Relaxed structures from a DFT study of these cases:
- an O vacancy with added 2 Cl near the interface of amorphous Al2O3 on amorphous InGaZnO4
- an O vacancy near the interface of amorphous Al2O3 on amorphous InGaZnO4

They can include metastable forms and reference structures, such as a clean host or a free molecule. Learned potentials proposed many of the starting structures, and made any amorphous part.

A periodic cell (Al52Cl2Ga20In20O157Zn20), relaxed in r2SCAN:
271
Lattice="11 0 0 0 11 0 0 0 25.6374" pbc="T T T"
O 7.57 9.479 0.236
O 0.294 9.926 0.226
Ga 8.3 3.752 0.299
In 2.571 3.975 0.46
Zn 6.952 0.26 0.68
Zn 3.558 0.571 0.692
O 5.723 7.182 0.662
In 9.419 9.11 1.05
Ga 5.7 5.3 1.063
O 8.961 5.332 1.09
In 3.592 7.518 1.07
O 1.403 7.725 1.138
O 5.846 3.244 1.155
In 10.938 6.161 1.166
O 3.844 5.391 1.31
O 3.102 2.249 1.628
O 9.096 2.671 1.593
Zn 0.003 2.926 1.629
O 3.348 9.833 1.584
O 0.415 0.996 1.729
Zn 1.473 9.653 1.826
O 0.916 4.52 2.184
O 5.824 0.319 2.351
O 8.788 10.632 2.444
O 9.657 7.564 2.541
Ga 5.782 2.152 2.561
O 6.408 5.562 2.852
Zn 8.46 5.833 2.949
Ga 10.363 0.337 3.065
O 4.32 7.715 3.067
Ga 2.851 2.09 3.419
Zn 8.848 2.913 3.481
O 0.395 9.761 3.475
In 4.288 9.921 3.458
O 1.069 6.769 3.741
O 7.15 2.14 3.805
O 4.602 2.746 3.885
Zn 4.984 4.752 3.965
Ga 1.34 4.929 3.972
Ga 10.737 8.019 3.983
In 7.378 10.963 4.113
O 2.941 0.437 4.151
In 6.069 7.362 4.233
O 1.622 3.064 4.317
O 9.378 4.563 4.261
Zn 2.897 7.172 4.276
O 10.086 1.496 4.466
O 6.032 9.427 4.455
O 3.207 5.235 4.576
O 7.958 6.933 4.954
O 3.005 8.934 5.039
Zn 1.617 10.264 4.977
Ga 5.756 2.484 5.474
O 6.193 4.296 5.521
O 8.758 10.095 5.455
Zn 0.098 2.983 5.574
O 10.658 8.174 5.787
O 6.638 0.964 5.934
O 0.847 4.935 5.921
In 8.281 5.035 5.946
O 5.089 6.881 6.07
In 2.789 4.093 6.383
In 9.757 0.562 6.475
O 4.188 2.397 6.578
In 8.658 8.282 6.576
O 0.807 10.8 6.651
Zn 0.308 6.577 6.769
In 3.967 8.414 6.832
Zn 2.778 0.976 7.001
O 1.511 2.489 7.04
O 9.73 2.649 7.008
Zn 5.658 5.455 7.331
O 9.385 6.342 7.341
O 4.171 10.512 7.254
O 1.863 7.797 7.391
O 6.987 8.869 7.721
In 6.394 10.899 7.657
O 7.439 4.465 7.798
Ga 0.792 9.304 7.752
O 4.021 4.571 8.015
O 8.447 0.471 8.169
In 8.107 2.614 8.541
Ga 4.445 2.766 8.515
O 10.091 9.136 8.511
In 0.238 2.956 8.643
O 6.101 1.929 8.651
Zn 8.549 5.574 8.987
O 4.223 8.426 8.977
Ga 3.895 10.328 9.146
O 3.334 1.244 9.154
O 5.893 6.178 9.221
O 1.967 9.802 9.212
Zn 2.357 7.735 9.37
O 10.948 1.113 9.533
O 9.544 3.892 9.608
O 0.503 6.925 9.608
In 6.301 8.213 9.609
O 1.844 3.759 9.696
O 5.71 10.456 9.789
Ga 9.997 7.923 9.989
In 9.346 10.966 10.035
Zn 1.614 0.442 10.115
O 8.255 7.192 10.087
Ga 4.68 5.313 10.263
O 4.56 3.451 10.355
Zn 6.168 1.336 10.571
O 8.121 1.62 10.605
O 3.109 6.43 10.645
In 1.18 5.37 10.839
Ga 2.909 2.871 11.024
O 9.878 9.344 11.251
O 2.116 1.354 11.692
In 9.316 3.035 11.704
O 3.269 9.339 11.809
O 0.256 3.776 11.939
Zn 7.505 6.337 11.871
Ga 4.144 7.541 11.925
O 5.802 8.53 11.909
O 5.319 5.97 11.951
O 7.813 4.449 12.15
Cl 10.203 6.349 12.124
O 5.131 1.217 12.167
Zn 4.921 10.331 12.286
O 2.768 4.159 12.392
O 10.075 1.233 12.735
Ga 9.809 8.709 13.03
Ga 0.893 1.143 13.068
O 8.122 7.774 13.17
Al 1.273 3.935 13.353
Zn 4.186 5.062 13.411
Ga 2.283 9.087 13.38
O 3.309 7.343 13.538
O 0.629 8.186 13.539
Ga 5.754 1.977 13.689
Al 7.361 4.089 13.823
Ga 6.559 8.482 13.756
O 7.611 2.243 13.856
O 5.583 3.796 13.855
O 6.144 10.243 14.039
O 1.439 10.681 13.962
O 1.188 2.487 14.257
O 1.383 5.314 14.35
O 9.477 9.862 14.443
Cl 9.639 4.149 14.473
In 9.167 1.006 14.705
Al 0.754 6.89 14.761
O 7.279 5.528 14.95
O 3.137 9.281 15.112
O 5.679 7.646 15.238
O 5.199 1.442 15.396
O 4.058 5.714 15.357
Al 3.664 7.558 15.395
O 10.161 7.136 15.472
Al 1.892 10.393 15.724
Al 6.099 10.935 15.67
O 2.967 3.406 15.87
Al 5.731 5.691 15.893
Al 8.586 6.388 15.928
Al 9.797 8.897 15.908
Al 2.332 5.091 16.026
O 1.987 6.982 16.006
Al 1.299 2.497 16.091
O 7.774 0.24 16.191
O 10.434 1.882 16.213
O 8.174 8.169 16.291
O 2.14 0.977 16.356
Al 4.482 2.757 16.448
O 0.373 9.616 16.408
O 0.6 4.169 16.598
Al 9.828 3.5 16.813
O 5.695 4.063 16.762
O 5.507 9.762 16.817
Al 6.502 8.22 16.93
O 8.849 5.066 17.114
O 8.039 2.725 17.199
O 4.037 7.677 17.328
O 6.613 6.38 17.355
Al 7.251 4.233 17.602
O 2.655 10.11 17.694
Al 7.891 1.077 17.762
O 2.575 5.199 17.833
Al 4.166 9.326 17.871
O 4.224 1.896 17.955
Al 0.892 9.52 18.136
Al 2.556 1.005 18.196
O 1.437 2.463 18.194
Al 2.717 6.876 18.259
Al 1.138 4.292 18.47
O 10.14 3.381 18.625
O 1.34 7.9 18.618
O 6.467 0.508 18.653
O 6.778 8.496 18.705
O 10.158 9.022 18.672
O 9.319 0.748 18.755
O 0.821 0.134 18.938
Al 10.859 1.76 18.901
O 0.05 5.666 18.886
Al 7.187 6.762 19.12
O 7.435 4.668 19.312
Al 9.412 4.969 19.294
Al 10.663 7.36 19.308
O 8.907 6.751 19.366
Al 5.08 1.469 19.484
O 4.553 9.329 19.638
Al 9.47 10.255 19.71
Al 6.38 9.943 19.802
O 3.311 0.817 19.92
O 3.451 6.745 19.907
O 1.859 4.222 20.284
O 5.941 6.358 20.323
O 5.955 2.765 20.457
O 7.973 10.184 20.549
O 0.416 1.851 20.618
Al 4.833 7.729 20.72
Al 0.968 0.125 20.812
Al 6.128 4.593 20.764
O 5.555 0.318 20.897
O 2.052 9.694 20.886
O 9.752 4.663 21.013
Al 2.935 5.454 20.979
O 0.07 7.409 21.039
Al 3.747 10.403 20.988
O 10.411 10.347 21.158
Al 1.338 3.022 21.468
O 6.204 8.737 21.456
O 4.361 4.559 21.602
Al 6.574 1.625 21.815
Al 1.647 8.113 21.777
Al 0.067 5.734 21.853
O 3.635 8.238 22.003
O 1.856 6.257 22.133
Al 7.575 9.587 22.16
O 8.237 2.309 22.252
O 7.161 4.836 22.29
Al 8.817 4.139 22.41
O 2.706 2.42 22.485
O 1.02 0.361 22.623
O 0.518 3.999 22.653
O 3.87 10.902 22.791
Al 4.139 3.367 22.896
Al 10.593 10.192 22.931
O 6.984 0.084 23.033
O 9.039 9.054 23.034
O 5.603 2.388 23.125
O 9.822 5.9 23.165
Al 2.485 0.843 23.332
O 0.735 8.776 23.291
O 5.016 6.416 23.621
Al 4.155 7.896 23.628
Al 6.574 5.751 23.698
Al 9.293 7.436 23.785
Al 5.35 10.814 23.768
Al 8.683 1.687 23.871
O 9.983 0.519 24.216
O 9.307 3.515 24.185
O 7.584 7.144 24.194
Al 0.084 3.979 24.321
O 5.374 9.104 24.256
O 4.059 3.489 24.666
O 2.843 8.053 24.767
O 2.162 0.583 25.001
Al 5.71 2.651 25.007
Al 1.056 8.38 25.023
O 6.704 4.597 25.079
O 5.2 0.814 25.241
O 7.497 1.95 25.186
O 0.991 5.183 25.215
Al 6.575 8.21 25.203
O 0.576 2.613 25.336
O 10.257 7.67 25.266
Al 0.445 0.772 25.496

A periodic cell (Al52Cl2Ga20In20O157Zn20, charge +2), relaxed in r2SCAN:
271
Lattice="11 0 0 0 11 0 0 0 25.6374" pbc="T T T"
O 7.551 9.484 0.239
O 0.278 9.937 0.219
Ga 8.304 3.753 0.294
In 2.571 3.972 0.475
O 5.673 7.186 0.636
Zn 3.572 0.576 0.704
Zn 7.001 0.277 0.75
Ga 5.693 5.31 1.049
In 9.403 9.126 1.015
O 8.946 5.342 1.076
In 3.566 7.51 1.108
O 5.847 3.273 1.163
In 10.923 6.169 1.167
O 1.392 7.743 1.171
O 3.838 5.379 1.369
O 9.111 2.688 1.604
Zn 0.012 2.944 1.641
O 0.417 1.006 1.728
O 3.111 2.237 1.679
O 3.286 9.918 1.699
Zn 1.419 9.684 1.825
O 0.912 4.545 2.192
O 5.77 0.349 2.408
O 8.688 10.71 2.351
O 9.591 7.59 2.517
Ga 5.709 2.19 2.56
O 6.373 5.627 2.845
Zn 8.403 5.872 2.906
Ga 10.261 0.398 2.992
O 4.26 7.759 3.105
O 0.281 9.8 3.436
Ga 2.811 2.115 3.458
Zn 8.809 2.996 3.467
In 4.199 9.965 3.553
O 7.1 2.236 3.79
O 0.99 6.785 3.773
O 4.553 2.803 3.9
Zn 4.906 4.814 3.89
Ga 1.288 4.946 3.985
Ga 10.655 8.046 3.951
In 7.284 0.006 4.063
O 9.353 4.647 4.244
O 1.559 3.086 4.315
Zn 2.82 7.194 4.268
In 6.001 7.407 4.271
O 2.891 0.544 4.432
O 10.037 1.559 4.403
O 5.938 9.479 4.536
O 3.154 5.266 4.596
O 7.899 6.995 4.959
Zn 1.433 10.241 4.954
O 2.858 8.953 5.073
O 8.716 10.113 5.315
Ga 5.784 2.599 5.428
O 6.157 4.42 5.49
Zn 0.118 2.993 5.611
O 10.62 8.236 5.76
O 6.61 1.045 5.888
In 8.262 5.104 5.926
O 0.828 4.958 5.962
O 4.983 6.949 6.098
In 9.661 0.621 6.324
In 2.785 4.187 6.441
Zn 2.866 1.042 6.524
In 8.606 8.343 6.501
O 4.231 2.514 6.59
O 0.667 10.846 6.623
Zn 0.246 6.62 6.697
In 3.818 8.449 6.857
O 9.766 2.667 7.003
O 1.58 2.5 7.057
O 4.069 10.598 7.245
Zn 5.64 5.494 7.279
O 9.357 6.423 7.35
O 1.708 7.802 7.527
O 6.934 8.966 7.597
In 6.295 10.974 7.579
Ga 0.738 9.389 7.736
O 7.417 4.506 7.769
O 8.396 0.512 8.02
O 4.027 4.635 8.092
In 8.086 2.637 8.481
Ga 4.422 2.773 8.529
O 10.046 9.178 8.519
O 6.087 1.94 8.641
In 0.281 3.013 8.645
Zn 8.53 5.608 8.974
O 4.077 8.507 8.965
Ga 3.788 10.442 9.132
O 5.877 6.266 9.177
O 1.857 9.902 9.226
O 3.347 1.336 9.363
In 6.186 8.308 9.408
Zn 2.222 7.814 9.503
O 9.493 3.858 9.558
O 5.653 10.449 9.723
O 10.792 1.292 9.808
O 1.842 3.833 9.769
In 9.266 10.867 9.796
O 8.196 7.33 10.002
Ga 9.925 8.005 10
Ga 4.605 5.33 10.113
O 0.415 6.996 10.118
Zn 1.485 0.483 10.194
O 4.598 3.481 10.357
Zn 6.112 1.301 10.547
O 8.066 1.443 10.557
O 3.11 6.452 10.636
Ga 2.955 2.789 10.988
In 1.243 5.382 11.123
O 9.833 9.433 11.226
In 9.598 2.511 11.477
Zn 7.125 6.88 11.73
O 2.119 1.311 11.762
O 3.287 9.304 11.83
O 0.238 3.61 11.88
O 5.341 5.939 11.871
Ga 4.148 7.508 11.924
Cl 8.938 5.469 12.042
O 5.825 8.488 11.997
O 5.154 1.169 12.19
O 8.111 4.024 12.216
Zn 4.904 10.3 12.35
O 2.821 4.015 12.452
O 10.171 1.048 12.907
Ga 9.806 8.998 13.035
O 8.213 7.966 13.131
Ga 0.996 1.09 13.198
Al 1.234 3.864 13.293
O 0.926 5.565 13.335
O 0.524 8.206 13.326
Zn 4.284 4.947 13.359
Ga 2.271 9.028 13.382
O 3.299 7.267 13.507
Ga 5.797 1.888 13.72
O 5.722 3.735 13.774
Ga 6.64 8.534 13.873
O 7.643 2.115 13.993
Al 7.48 3.923 13.988
O 6.146 10.266 14.109
O 1.519 10.616 14.053
O 1.228 2.509 14.331
Al 0.675 6.822 14.473
Cl 9.713 4.01 14.562
O 9.533 9.902 14.589
In 9.236 0.994 14.87
O 7.374 5.475 14.941
O 3.119 9.133 15.135
O 5.762 7.592 15.261
O 5.223 1.418 15.441
O 4.143 5.639 15.35
O 10.194 7.09 15.385
Al 3.629 7.426 15.358
O 1.932 6.654 15.676
Al 1.982 10.322 15.808
Al 6.127 10.924 15.761
O 3.052 3.381 15.914
Al 5.817 5.681 15.89
Al 8.66 6.35 15.939
Al 9.891 8.825 15.953
Al 1.384 2.471 16.163
Al 2.461 5.019 16.222
O 7.794 0.21 16.285
O 8.259 8.117 16.328
O 2.217 0.94 16.38
O 10.537 1.862 16.352
O 0.459 9.526 16.449
Al 4.561 2.722 16.505
O 0.724 4.193 16.55
O 5.783 4.031 16.744
O 5.533 9.681 16.839
Al 9.906 3.502 16.858
Al 6.596 8.19 16.965
O 8.91 5.051 17.138
O 8.116 2.705 17.247
O 3.934 7.593 17.312
O 6.657 6.35 17.376
Al 7.311 4.212 17.635
O 2.711 10.067 17.705
Al 7.916 1.064 17.839
Al 4.196 9.232 17.89
O 4.27 1.886 18.009
O 2.633 5.19 17.963
Al 2.612 0.971 18.234
O 1.513 2.466 18.198
Al 0.948 9.488 18.186
Al 2.783 6.843 18.452
O 10.25 3.394 18.646
Al 1.163 4.27 18.568
O 1.384 7.853 18.631
O 6.479 0.475 18.684
O 6.828 8.465 18.731
O 10.211 9.006 18.707
O 9.359 0.737 18.799
O 0.881 0.128 18.927
Al 10.91 1.729 18.878
O 0.084 5.66 18.902
Al 7.225 6.733 19.159
O 7.487 4.643 19.34
Al 9.453 4.962 19.339
Al 10.693 7.343 19.344
O 8.944 6.736 19.401
Al 5.101 1.424 19.54
O 4.59 9.26 19.658
Al 9.495 10.235 19.74
Al 6.404 9.907 19.836
O 3.35 0.754 19.951
O 3.494 6.724 20.05
O 5.971 6.323 20.343
O 1.869 4.23 20.355
O 5.982 2.734 20.485
O 0.459 1.841 20.603
O 7.999 10.166 20.573
Al 0.999 0.118 20.821
Al 6.155 4.559 20.795
Al 4.897 7.698 20.816
O 5.591 0.273 20.937
O 2.044 9.661 20.872
O 9.791 4.644 21.046
Al 3.76 10.318 21.04
Al 2.961 5.424 21.101
O 0.11 7.379 21.067
O 10.442 10.342 21.174
Al 1.342 2.997 21.511
O 6.261 8.704 21.492
O 4.396 4.52 21.649
Al 6.605 1.601 21.841
Al 1.658 8.112 21.813
Al 0.1 5.72 21.904
O 3.669 8.334 22.03
O 1.89 6.271 22.222
Al 7.611 9.587 22.195
O 8.255 2.307 22.269
O 7.183 4.827 22.309
Al 8.836 4.13 22.437
O 2.719 2.407 22.51
O 1.046 0.36 22.629
O 0.545 3.996 22.689
O 3.894 10.909 22.824
Al 4.159 3.324 22.928
Al 10.618 10.196 22.948
O 7.031 0.088 23.072
O 9.073 9.051 23.06
O 5.616 2.342 23.157
O 9.837 5.888 23.194
O 0.763 8.786 23.31
Al 2.505 0.833 23.355
O 5.029 6.465 23.546
Al 6.573 5.764 23.691
Al 4.162 7.942 23.66
Al 9.298 7.426 23.802
Al 5.38 10.847 23.8
Al 8.683 1.673 23.886
O 10.005 0.532 24.224
O 9.323 3.51 24.205
O 7.587 7.149 24.21
Al 0.091 3.993 24.349
O 5.381 9.134 24.275
O 4.07 3.481 24.692
O 2.855 8.073 24.811
O 2.172 0.579 25.022
Al 5.727 2.652 25.032
Al 1.059 8.385 25.04
O 6.69 4.609 25.073
O 7.512 1.964 25.214
O 1.003 5.202 25.234
Al 6.567 8.217 25.208
O 5.227 0.821 25.295
O 10.27 7.669 25.274
O 0.613 2.632 25.357
Al 0.454 0.788 25.496

A periodic cell (Al52Cl2Ga20In20O157Zn20, charge +2), relaxed in r2SCAN:
271
Lattice="11 0 0 0 11 0 0 0 25.6374" pbc="T T T"
O 0.292 9.935 0.243
Ga 8.307 3.75 0.291
O 7.58 9.483 0.253
In 2.588 3.97 0.474
O 5.701 7.183 0.637
Zn 6.979 0.264 0.72
Zn 3.576 0.559 0.707
Ga 5.707 5.308 1.048
O 8.975 5.335 1.064
In 3.587 7.521 1.102
In 9.424 9.115 1.059
O 5.866 3.263 1.166
In 10.946 6.168 1.161
O 1.404 7.735 1.161
O 3.856 5.384 1.355
O 3.107 2.236 1.649
O 9.101 2.678 1.6
Zn 0.001 2.93 1.629
O 0.43 1.006 1.747
O 3.332 9.867 1.658
Zn 1.461 9.67 1.837
O 0.914 4.519 2.183
O 5.81 0.32 2.38
O 8.756 10.667 2.424
Ga 5.757 2.154 2.553
O 9.614 7.569 2.563
O 6.418 5.602 2.846
Zn 8.453 5.83 2.901
Ga 10.325 0.374 3.046
O 4.303 7.739 3.087
Ga 2.826 2.075 3.431
Zn 8.816 2.947 3.469
O 0.336 9.778 3.457
In 4.254 9.93 3.537
O 7.127 2.174 3.801
O 1.043 6.79 3.751
O 4.575 2.759 3.874
Zn 4.955 4.762 3.887
Ga 1.31 4.945 3.946
Ga 10.712 8.036 3.984
In 7.35 10.972 4.093
O 9.379 4.602 4.232
In 6.068 7.376 4.222
O 2.923 0.465 4.281
Zn 2.891 7.164 4.283
O 1.623 3.069 4.356
O 10.068 1.537 4.453
O 3.184 5.227 4.539
O 6.021 9.427 4.483
Zn 1.54 10.238 4.941
O 7.916 6.954 5.06
O 2.909 8.905 5.095
Ga 5.736 2.495 5.434
O 6.175 4.306 5.488
O 8.742 10.129 5.455
Zn 0.049 3.032 5.577
O 10.678 8.246 5.803
O 6.575 0.956 5.881
O 0.817 4.962 5.878
In 8.348 5.041 5.953
O 4.958 6.882 5.986
In 2.736 4.05 6.28
In 9.713 0.646 6.436
O 4.115 2.414 6.53
In 8.643 8.326 6.589
O 0.782 10.848 6.636
Zn 0.309 6.597 6.699
Zn 2.667 0.947 6.849
In 3.877 8.36 6.885
O 9.655 2.751 6.977
O 1.434 2.575 7.096
Zn 5.71 5.453 7.111
O 4.172 10.45 7.191
O 9.441 6.381 7.365
O 1.754 7.729 7.56
In 6.341 10.908 7.608
Ga 0.725 9.306 7.673
O 7.414 4.548 7.783
O 7.033 8.935 7.812
O 3.986 4.523 8.021
O 8.405 0.538 8.114
O 6.052 1.92 8.517
Ga 4.331 2.606 8.455
In 8.029 2.663 8.5
O 10.037 9.17 8.478
In 0.213 3.128 8.698
O 3.117 1.146 8.899
O 5.73 6.428 8.871
Zn 8.572 5.607 8.96
O 4.081 8.463 9.044
Ga 3.8 10.353 9.065
O 1.817 9.843 9.207
Ga 4.221 5.642 9.468
O 10.808 1.298 9.604
O 9.453 3.93 9.6
Zn 2.152 7.931 9.6
In 6.232 8.299 9.639
O 1.846 3.973 9.802
O 5.581 10.506 9.792
In 9.23 0.063 9.971
Zn 1.484 0.544 9.993
Ga 9.898 8.067 9.969
O 8.275 7.174 10.121
O 0.403 7.091 10.188
O 4.425 2.838 10.341
Zn 5.962 1.382 10.557
O 7.957 1.66 10.586
O 3.108 6.517 10.666
Ga 2.759 2.896 11.118
Cl 5.346 4.579 11.138
In 1.164 5.466 11.175
O 9.71 9.471 11.227
O 2.033 1.299 11.659
In 9.239 2.942 11.666
O 5.777 6.161 11.744
O 0.153 3.645 11.844
Zn 7.806 6.395 11.89
Ga 4.23 7.508 11.945
O 3.288 9.231 11.91
O 5.844 8.558 11.963
O 5.178 1.16 12.326
O 8.037 4.554 12.272
Zn 4.96 10.306 12.4
O 2.653 4.081 12.548
O 10.031 1.207 12.811
Ga 9.755 8.987 13.024
Ga 0.86 1.19 13.08
O 8.28 7.805 13.174
Al 0.992 3.957 13.348
O 0.787 5.682 13.29
O 0.508 8.269 13.317
Ga 2.138 9.211 13.313
O 3.598 6.929 13.519
Zn 4.007 4.954 13.655
Ga 5.798 2.031 13.759
Ga 6.641 8.423 13.802
O 7.648 2.329 13.914
O 5.619 3.884 13.871
Al 7.418 4.152 13.872
O 1.435 10.753 14.018
O 6.227 10.174 14.116
O 1.169 2.541 14.288
Al 0.632 6.896 14.493
O 9.492 9.951 14.535
Cl 9.73 4.159 14.554
In 9.187 1.081 14.805
O 7.366 5.551 15.005
O 2.999 9.083 14.997
Al 3.645 7.416 15.348
O 5.732 7.592 15.269
O 5.269 1.437 15.446
O 10.183 7.174 15.43
O 4.118 5.647 15.605
O 1.929 6.641 15.615
Al 6.151 10.914 15.72
Al 1.948 10.358 15.767
O 3.049 3.392 15.886
Al 9.836 8.912 15.944
Al 5.819 5.683 15.961
Al 8.657 6.405 15.982
Al 1.366 2.486 16.117
O 7.809 0.254 16.248
O 2.213 0.966 16.348
O 10.515 1.901 16.291
Al 2.447 5.029 16.271
O 8.225 8.177 16.327
O 0.424 9.588 16.419
Al 4.566 2.737 16.505
O 0.727 4.21 16.54
O 5.8 4.026 16.796
O 5.508 9.716 16.823
Al 9.91 3.53 16.85
Al 6.562 8.219 16.957
O 8.144 2.723 17.244
O 8.914 5.08 17.16
O 3.9 7.654 17.308
O 6.655 6.39 17.41
O 2.694 10.086 17.643
Al 7.331 4.209 17.658
Al 7.925 1.083 17.821
Al 4.184 9.277 17.896
O 4.258 1.897 17.998
O 2.6 5.217 18.002
Al 2.602 0.994 18.213
O 1.502 2.479 18.184
Al 0.928 9.513 18.153
Al 2.775 6.878 18.457
O 10.262 3.416 18.643
Al 1.141 4.281 18.592
O 1.369 7.884 18.61
O 6.487 0.5 18.67
O 6.814 8.506 18.724
O 10.198 9.03 18.687
O 9.366 0.754 18.784
O 0.886 0.141 18.917
Al 10.913 1.747 18.885
O 0.072 5.686 18.903
Al 7.22 6.779 19.167
Al 9.445 4.991 19.343
Al 10.69 7.37 19.343
O 7.5 4.653 19.356
O 8.937 6.771 19.412
Al 5.101 1.445 19.528
O 4.579 9.286 19.656
Al 9.494 10.255 19.734
Al 6.403 9.936 19.834
O 3.345 0.766 19.932
O 3.489 6.747 20.051
O 5.971 6.343 20.345
O 1.86 4.238 20.364
O 5.984 2.751 20.475
O 0.464 1.849 20.602
O 8 10.192 20.569
Al 1.006 0.124 20.815
Al 6.161 4.576 20.795
Al 4.894 7.716 20.818
O 5.587 0.295 20.924
O 2.053 9.671 20.873
O 9.796 4.661 21.044
Al 3.761 10.343 21.033
Al 2.961 5.436 21.097
O 0.123 7.396 21.062
O 10.448 10.349 21.165
Al 1.343 3.002 21.52
O 6.26 8.727 21.48
O 4.396 4.532 21.64
Al 6.61 1.616 21.834
Al 1.668 8.123 21.82
Al 0.104 5.733 21.905
O 3.672 8.337 22.038
O 1.892 6.277 22.223
Al 7.615 9.597 22.188
O 8.264 2.313 22.263
O 7.189 4.835 22.309
Al 8.844 4.14 22.436
O 2.724 2.416 22.513
O 1.05 0.371 22.62
O 0.538 3.998 22.691
O 3.897 10.918 22.815
Al 4.167 3.337 22.924
Al 10.621 10.206 22.943
O 9.077 9.059 23.049
O 7.028 0.094 23.06
O 5.624 2.357 23.148
O 9.842 5.904 23.191
O 0.766 8.797 23.314
Al 2.507 0.839 23.357
O 5.039 6.466 23.543
Al 6.584 5.771 23.696
Al 4.173 7.942 23.664
Al 9.306 7.44 23.806
Al 5.381 10.847 23.79
Al 8.694 1.677 23.881
O 10.011 0.528 24.221
O 9.326 3.514 24.202
O 7.596 7.157 24.208
O 5.396 9.136 24.278
Al 0.097 3.982 24.354
O 4.083 3.491 24.686
O 2.861 8.073 24.803
O 2.174 0.569 25.02
Al 5.732 2.653 25.027
Al 1.068 8.394 25.045
O 6.702 4.612 25.075
O 7.515 1.959 25.202
O 1.016 5.187 25.233
Al 6.587 8.224 25.215
O 5.223 0.824 25.278
O 10.274 7.678 25.282
O 0.604 2.615 25.355
Al 0.46 0.777 25.51
